Relaxed surfaces of CdBi2NiSn12Ir11Pt (P3m1)

Miller indices refer to the conventional cell with roughly a = 4.0 Å, c = 40.1 Å. A slab's termination, or an adsorbate's site, needn't be the most stable one. Unless it was free, the lattice is the bulk crystal's, which may come from another functional.

A (10-10) slab (6 Bi, 3 Cd, 33 Ir, 3 Ni, 3 Pt and 36 Sn atoms), relaxed in r2SCAN with the first 28 atoms held:
84
Lattice="3.9958 0 0 0 41.1178 0 0 0 23.688" pbc="T T F"
Sn 1.998 4.949 10.691
Sn 1.998 10.542 10.691
Sn 1.998 16.164 10.691
Sn 1.998 21.788 10.691
Sn 1.998 27.408 10.691
Sn 1.998 33.016 10.691
Bi 1.998 38.869 10.691
Cd 0 0.11 11.844
Ni 0 3.685 11.844
Ir 0 6.329 11.844
Ir 0 9.137 11.844
Ir 0 11.944 11.844
Ir 0 14.759 11.844
Ir 0 17.569 11.844
Ir 0 20.384 11.844
Ir 0 23.197 11.844
Ir 0 26.006 11.844
Ir 0 28.82 11.844
Ir 0 31.629 11.844
Ir 0 34.42 11.844
Pt 0 37.25 11.844
Bi 1.998 2.287 12.998
Sn 1.998 7.732 12.998
Sn 1.998 13.352 12.998
Sn 1.998 18.977 12.998
Sn 1.998 24.6 12.998
Sn 1.998 30.213 12.998
Sn 1.998 35.794 12.998
Bi 0 38.955 7.374
Sn 0 4.799 7.531
Sn 0 10.467 7.59
Sn 0 16.135 7.585
Sn 0 21.788 7.581
Sn 0 27.437 7.575
Sn 0 33.079 7.562
Cd 1.998 0.142 8.266
Ir 1.998 6.25 8.366
Ir 1.998 9 8.434
Ir 1.998 11.954 8.406
Ir 1.998 14.67 8.428
Ir 1.998 17.608 8.416
Ir 1.998 20.322 8.421
Ir 1.998 23.254 8.424
Ir 1.998 25.967 8.412
Ir 1.998 28.897 8.43
Ir 1.998 31.61 8.395
Ir 1.998 34.512 8.448
Pt 1.998 37.322 8.409
Ni 1.998 3.507 8.504
Sn 0 35.888 9.524
Bi 0 2.176 9.595
Sn 0 7.65 9.551
Sn 0 13.317 9.56
Sn 0 18.968 9.562
Sn 0 24.611 9.56
Sn 0 30.25 9.556
Sn 0 4.851 14.144
Sn 0 10.504 14.129
Sn 0 16.151 14.128
Sn 0 21.795 14.126
Sn 0 27.441 14.129
Sn 0 33.09 14.139
Bi 0 39.06 14.12
Pt 1.998 37.403 15.147
Ir 1.998 6.22 15.233
Ni 1.998 3.59 15.264
Ir 1.998 9.153 15.293
Ir 1.998 11.86 15.256
Ir 1.998 14.795 15.274
Ir 1.998 17.508 15.265
Ir 1.998 20.442 15.267
Ir 1.998 23.155 15.273
Ir 1.998 26.09 15.261
Ir 1.998 28.809 15.282
Ir 1.998 31.761 15.269
Ir 1.998 34.483 15.329
Cd 1.998 0.259 15.418
Sn 0 7.66 16.095
Sn 0 13.322 16.108
Sn 0 18.974 16.107
Sn 0 24.625 16.106
Sn 0 30.285 16.11
Sn 0 35.938 16.192
Bi 0 2.357 16.464

A (10-11) slab (6 Bi, 3 Cd, 33 Ir, 3 Ni, 3 Pt and 36 Sn atoms), relaxed in r2SCAN with the first 35 atoms held:
84
Lattice="3.9958 0 0 1.9979 41.2632 0 0 0 26.2423" pbc="T T F"
Sn 1.998 10.021 11.147
Pt 1.998 36.829 11.088
Sn 3.996 24.126 11.177
Cd 1.998 40.793 11.422
Sn 1.998 15.624 11.619
Sn 3.996 29.72 11.648
Ni 3.996 3.091 11.722
Ir 3.996 5.726 11.943
Sn 1.998 21.227 12.09
Sn 3.996 35.281 12.116
Ir 3.996 8.524 12.179
Ir 3.996 11.322 12.414
Sn 1.998 26.828 12.562
Ir 3.996 14.126 12.65
Bi 1.998 1.602 12.754
Ir 3.996 16.927 12.886
Sn 1.998 32.416 13.032
Ir 3.996 19.731 13.122
Sn 1.998 7.027 13.211
Ir 3.996 22.534 13.358
Bi 1.998 38.248 13.523
Ir 3.996 25.334 13.594
Sn 1.998 12.628 13.682
Ir 3.996 28.138 13.83
Sn 3.996 4.158 14.127
Ir 3.996 30.937 14.065
Sn 1.998 18.233 14.154
Ir 3.996 33.719 14.299
Pt 3.996 36.538 14.537
Sn 3.996 9.731 14.596
Sn 1.998 23.836 14.625
Cd 3.996 40.502 14.87
Sn 3.996 15.334 15.067
Sn 1.998 29.43 15.096
Ni 1.998 2.801 15.17
Sn 3.995 4.735 7.411
Sn 3.996 10.258 8.039
Ni 1.998 3.382 8.293
Ir 1.998 6.036 8.472
Sn 3.997 15.869 8.517
Cd 3.996 40.995 8.604
Ir 1.998 8.728 8.751
Ir 1.998 11.652 8.997
Sn 3.996 21.479 8.98
Bi 3.996 1.942 9.228
Ir 1.999 14.342 9.233
Sn 3.996 27.097 9.434
Ir 1.998 17.261 9.473
Ir 1.999 19.954 9.704
Sn 3.996 7.297 9.781
Ir 1.998 22.865 9.945
Sn 3.996 32.693 9.891
Ir 1.998 25.574 10.167
Sn 3.997 12.903 10.262
Bi 3.994 38.57 10.284
Ir 1.998 28.477 10.416
Ir 1.998 31.182 10.629
Sn 1.998 4.497 10.653
Sn 3.996 18.513 10.733
Ir 1.998 34.058 10.885
Ir 1.998 5.384 15.358
Sn 3.996 20.949 15.512
Ir 1.998 8.281 15.617
Sn 1.998 34.972 15.569
Ir 1.997 10.978 15.829
Sn 3.996 26.562 15.986
Bi 3.997 1.4 16.099
Ir 1.998 13.885 16.074
Sn 3.996 6.754 16.341
Ir 1.998 16.594 16.302
Ir 1.998 19.508 16.537
Sn 3.997 32.18 16.473
Sn 3.995 12.36 16.805
Ir 1.999 22.203 16.774
Bi 3.999 38.119 16.899
Ir 1.999 25.126 17.009
Ir 1.999 27.828 17.249
Sn 3.996 17.982 17.264
Ir 1.998 30.766 17.499
Sn 3.997 23.596 17.726
Ir 2 33.457 17.782
Pt 2 36.427 17.807
Sn 3.996 29.222 18.201
Sn 3.998 34.875 18.702

A (10-12) slab (8 Bi, 4 Cd, 44 Ir, 4 Ni, 4 Pt and 48 Sn atoms), relaxed in r2SCAN with the first 76 atoms held:
112
Lattice="3.9958 0 0 0 41.6962 0 0 0 32.0924" pbc="T T F"
Ni 0 2.485 11.57
Sn 1.998 9.438 11.571
Sn 0 17.948 11.833
Ir 1.998 25.071 11.863
Sn 0 32.175 11.889
Ir 0 5.092 12.009
Ir 1.998 27.846 12.33
Bi 1.998 0.915 12.476
Ir 0 7.861 12.475
Sn 1.998 14.983 12.504
Sn 0 23.492 12.767
Ir 1.998 30.616 12.796
Ir 0 10.63 12.941
Bi 0 37.946 12.86
Ir 1.998 33.369 13.259
Sn 1.998 6.284 13.379
Ir 0 13.405 13.408
Sn 1.998 20.528 13.437
Sn 0 29.028 13.699
Pt 1.998 36.159 13.729
Ir 0 16.177 13.875
Sn 0 3.349 14.055
Sn 1.998 11.827 14.312
Ir 0 18.952 14.342
Sn 1.998 26.071 14.37
Cd 1.998 40.082 14.389
Sn 0 34.532 14.625
Ir 0 21.726 14.809
Ni 1.998 1.91 14.983
Sn 0 8.864 14.983
Sn 1.998 17.374 15.246
Ir 0 24.496 15.275
Sn 1.998 31.601 15.301
Ir 1.998 4.518 15.421
Ir 0 27.272 15.742
Bi 0 0.34 15.888
Ir 1.998 7.287 15.888
Sn 0 14.408 15.917
Sn 1.998 22.918 16.179
Ir 0 30.041 16.208
Bi 1.998 37.372 16.273
Ir 1.998 10.055 16.354
Ir 0 32.794 16.672
Sn 0 5.71 16.792
Ir 1.998 12.831 16.821
Sn 0 19.954 16.85
Sn 1.998 28.454 17.111
Pt 0 35.584 17.141
Ir 1.998 15.602 17.287
Sn 1.998 2.774 17.467
Sn 0 11.252 17.725
Ir 1.998 18.378 17.754
Sn 0 25.497 17.783
Cd 0 39.507 17.802
Sn 1.998 33.957 18.037
Ir 1.998 21.152 18.221
Ni 0 1.336 18.395
Sn 1.998 8.289 18.396
Sn 0 16.799 18.658
Ir 1.998 23.922 18.688
Sn 0 31.026 18.714
Ir 0 3.943 18.834
Ir 1.998 26.697 19.155
Ir 0 6.712 19.3
Sn 1.998 13.834 19.329
Bi 1.998 41.462 19.301
Sn 0 22.344 19.592
Ir 1.998 29.467 19.621
Bi 0 36.798 19.685
Ir 0 9.481 19.766
Ir 1.998 32.22 20.084
Sn 1.998 5.135 20.204
Ir 0 12.256 20.233
Sn 1.998 19.379 20.262
Sn 0 27.88 20.523
Pt 1.998 35.01 20.554
Sn 0 4.171 7.685
Ni 1.998 2.764 8.46
Sn 0 9.896 8.493
Ir 1.998 5.578 8.593
Ir 1.998 8.291 9.076
Bi 0 1.173 9.216
Sn 0 15.474 9.435
Ir 1.998 11.215 9.557
Sn 0 6.796 9.971
Ir 1.998 13.883 10.02
Sn 0 21.052 10.362
Ir 1.998 16.793 10.494
Sn 1.998 3.939 10.695
Sn 0 12.369 10.922
Ir 1.998 19.462 10.945
Cd 0 40.418 11.066
Sn 0 26.61 11.201
Ir 1.998 22.361 11.43
Ir 0 14.965 20.666
Sn 1.998 10.718 20.893
Ir 0 17.865 21.152
Sn 1.998 24.952 21.173
Cd 1.998 39.068 21.216
Sn 0 33.347 21.456
Ir 0 20.531 21.603
Sn 1.998 16.275 21.733
Ir 0 23.441 22.077
Sn 1.998 30.523 22.13
Ir 0 26.105 22.538
Sn 1.998 21.85 22.664
Ir 0 29.025 23.03
Bi 1.998 36.426 22.974
Ir 0 31.688 23.55
Sn 1.998 27.417 23.608
Pt 0 34.656 23.769
Sn 1.998 33.046 24.577

A (01-11) slab (6 Bi, 3 Cd, 33 Ir, 3 Ni, 3 Pt and 36 Sn atoms), relaxed in r2SCAN with the first 35 atoms held:
84
Lattice="3.9958 0 0 -1.9979 41.2632 0 0 0 26.2668" pbc="T T F"
Ir 1.998 6.597 11.108
Sn 0 19.297 11.197
Sn 1.998 33.383 11.169
Ni 1.998 3.962 11.33
Cd 1.998 0.4 11.63
Sn 1.998 27.796 11.639
Sn 0 13.692 11.669
Pt 0 37.699 11.963
Sn 0 8.091 12.14
Sn 1.998 22.195 12.111
Ir 0 34.88 12.201
Ir 0 32.098 12.435
Bi 0 2.666 12.597
Sn 1.998 16.591 12.582
Ir 0 29.299 12.67
Ir 0 26.495 12.906
Sn 1.998 10.988 13.054
Ir 0 23.695 13.142
Sn 1.998 36.345 13.235
Ir 0 20.892 13.378
Sn 1.998 5.415 13.523
Ir 0 18.088 13.614
Sn 1.998 30.784 13.703
Ir 0 15.287 13.85
Ir 0 12.483 14.086
Bi 0 39.506 14.127
Sn 1.998 25.19 14.174
Ir 0 9.685 14.321
Ir 0 6.887 14.557
Sn 1.998 19.588 14.645
Sn 0 33.674 14.617
Ni 0 4.252 14.778
Cd 0 0.69 15.078
Sn 1.998 13.982 15.117
Sn 0 28.086 15.088
Bi -0.002 39.071 7.486
Sn -0.001 33.161 8.047
Sn 0 27.553 8.527
Pt 1.997 37.461 8.545
Cd 0.002 0.088 8.583
Ir 1.997 34.669 8.796
Sn 0 21.945 9
Ir 1.997 31.779 9.007
Bi 2.002 2.256 9.32
Ir 1.998 29.081 9.254
Sn 0 16.324 9.462
Ir 1.998 26.165 9.491
Ir 1.998 23.469 9.727
Sn -0.001 36.119 9.769
Sn 0 10.709 9.943
Ir 1.998 20.557 9.963
Sn 0 5.16 10.214
Ir 1.998 17.849 10.191
Sn 0 30.516 10.274
Ir 1.998 14.942 10.435
Ir 1.998 12.234 10.659
Sn 0 24.912 10.749
Bi 1.998 39.165 10.733
Ir 1.998 9.312 10.89
Pt 1.998 38.021 15.343
Sn 0 22.485 15.53
Sn 1.998 8.39 15.681
Ir 1.998 35.164 15.663
Ir 1.998 32.466 15.866
Bi 1.997 2.824 16.004
Sn 0 16.88 16.002
Ir 1.998 29.547 16.098
Ir 1.998 26.839 16.322
Sn 0 11.26 16.482
Sn 0 36.633 16.485
Ir 1.998 23.928 16.564
Ir 1.998 21.236 16.786
Sn 0 31.068 16.829
Sn 0 5.711 16.927
Ir 1.998 18.319 17.034
Ir 1.998 15.627 17.259
Sn 0 25.453 17.288
Ir 1.998 12.711 17.51
Sn 0 19.848 17.749
Ir 1.999 10.045 17.801
Ni 1.998 4.573 17.872
Ir 1.998 7.095 18.042
Sn 0 14.239 18.221
Sn 0.001 8.631 18.747

A (01-12) slab (8 Bi, 4 Cd, 44 Ir, 4 Ni, 4 Pt and 48 Sn atoms), relaxed in r2SCAN with the first 68 atoms held:
112
Lattice="3.9958 0 0 0 41.6962 0 0 0 31.1694" pbc="T T F"
Ir 0 35.092 11.547
Sn 1.998 27.986 11.573
Sn 0 19.48 11.835
Sn 0 5.263 11.889
Ir 1.998 12.353 11.865
Ir 0 32.339 12.01
Ir 1.998 9.584 12.331
Sn 1.998 22.443 12.506
Ir 0 29.569 12.476
Sn 1.998 36.638 12.456
Ir 1.998 6.815 12.797
Sn 0 13.933 12.769
Ir 0 26.794 12.944
Bi 0 39.861 13.084
Ni 1.998 4.208 13.236
Sn 1.998 16.898 13.44
Ir 0 24.024 13.41
Sn 1.998 31.134 13.383
Sn 0 8.39 13.702
Cd 1.998 0.683 13.829
Ir 0 21.25 13.877
Sn 0 34.09 14.055
Ir 0 18.474 14.344
Sn 1.998 25.599 14.315
Sn 1.998 11.353 14.373
Pt 1.998 38.456 14.49
Bi 0 3.021 14.606
Ir 0 15.703 14.81
Sn 0 28.56 14.986
Ir 1.998 35.666 14.959
Sn 1.998 20.054 15.248
Sn 1.998 5.838 15.301
Ir 0 12.927 15.278
Ir 1.998 32.913 15.423
Ir 0 10.159 15.744
Sn 0 23.017 15.919
Ir 1.998 30.144 15.889
Sn 0 37.212 15.869
Ir 0 7.39 16.21
Sn 1.998 14.507 16.181
Ir 1.998 27.368 16.356
Bi 1.998 40.435 16.496
Ni 0 4.782 16.649
Ir 1.998 24.598 16.822
Sn 0 31.709 16.795
Sn 0 17.472 16.852
Sn 1.998 8.965 17.114
Cd 0 1.258 17.242
Ir 1.998 21.824 17.289
Sn 1.998 34.664 17.467
Sn 0 26.173 17.727
Sn 0 11.927 17.785
Ir 1.998 19.049 17.756
Pt 0 39.031 17.902
Bi 1.998 3.595 18.018
Ir 1.998 16.277 18.223
Sn 1.998 29.134 18.398
Ir 0 36.241 18.372
Sn 0 6.412 18.714
Ir 1.998 13.502 18.69
Sn 0 20.629 18.66
Ir 0 33.488 18.835
Ir 1.998 10.733 19.156
Sn 1.998 23.592 19.331
Ir 0 30.718 19.301
Sn 1.998 37.787 19.281
Ir 1.998 7.964 19.622
Sn 0 15.082 19.594
Sn 0 33.02 7.482
Pt 1.998 37.323 7.912
Ir 1.998 34.599 8.096
Sn 0 27.48 8.498
Ir 1.998 31.712 8.582
Ir 1.998 29.067 9.083
Sn 0 36.126 9.078
Sn 0 21.935 9.43
Ir 1.998 26.169 9.57
Bi 1.998 39.366 9.696
Ir 1.998 23.519 10.018
Sn 0 30.592 9.985
Sn 0 16.371 10.365
Ir 1.998 20.623 10.497
Sn 1.998 33.518 10.548
Cd 0 0.14 10.645
Ir 1.998 17.957 10.948
Sn 0 25.033 10.932
Pt 0 37.917 11.127
Sn 0 10.817 11.191
Bi 1.998 2.337 11.314
Ir 1.998 15.06 11.433
Bi 0 41.292 19.609
Ir 0 28.01 19.735
Ni 1.998 5.294 20.027
Sn 1.998 32.252 19.984
Sn 1.998 18.035 20.235
Ir 0 25.113 20.22
Cd 1.998 1.742 20.525
Sn 0 9.54 20.609
Ir 0 22.446 20.669
Sn 1.998 26.699 20.804
Ir 0 19.55 21.147
Sn 1.998 12.473 21.18
Bi 0 4.004 21.415
Ir 0 16.897 21.598
Sn 1.998 21.134 21.737
Sn 1.998 6.926 22.056
Ir 0 13.997 22.083
Ir 0 11.354 22.585
Sn 1.998 15.585 22.666
Ni 0 5.908 23.149
Ir 0 8.419 23.052
Sn 1.998 10.009 23.63
